Relaxed surfaces of Sc3Bi2Te (I4/mmm)

Miller indices refer to the conventional cell with roughly a = 4.2 Å, c = 17.7 Å. A slab's termination, or an adsorbate's site, needn't be the most stable one. Unless it was free, the lattice is the bulk crystal's, which may come from another functional.

A (001) slab with ScTe beyond the crystal's formula (2 Bi, 4 Sc and 2 Te atoms), relaxed in r2SCAN:
8
Lattice="4.2209 0 0 0 4.2209 0 0 0 23.8513" pbc="T T F"
Te 2.11 2.11 7.251
Sc 0 0 7.757
Sc 2.11 2.11 10.283
Bi 0 0 10.579
Bi 2.11 2.11 13.272
Sc 0 0 13.568
Sc 2.11 2.11 16.094
Te 0 0 16.6

A (001) slab (4 Bi, 6 Sc and 2 Te atoms), relaxed in r2SCAN:
12
Lattice="4.2209 0 0 0 4.2209 0 0 0 29.8159" pbc="T T F"
Bi 0 0 7.262
Sc 2.11 2.11 7.671
Sc 0 0 10.313
Te 2.11 2.11 10.516
Bi 0 0 13.342
Sc 2.11 2.11 13.5
Sc 0 0 16.316
Bi 2.11 2.11 16.474
Te 0 0 19.3
Sc 2.11 2.11 19.503
Sc 0 0 22.145
Bi 2.11 2.11 22.553

A (001) slab with Bi2Sc2 beyond the crystal's formula (4 Bi, 5 Sc and 1 Te atoms), relaxed in r2SCAN:
10
Lattice="4.2209 0 0 0 4.2209 0 0 0 26.8514" pbc="T T F"
Bi 2.11 2.11 7.28
Sc 0 0 7.603
Sc 2.11 2.11 10.374
Bi 0 0 10.489
Sc 0 0 13.426
Te 2.11 2.11 13.426
Bi 0 0 16.363
Sc 2.11 2.11 16.477
Sc 0 0 19.249
Bi 2.11 2.11 19.572
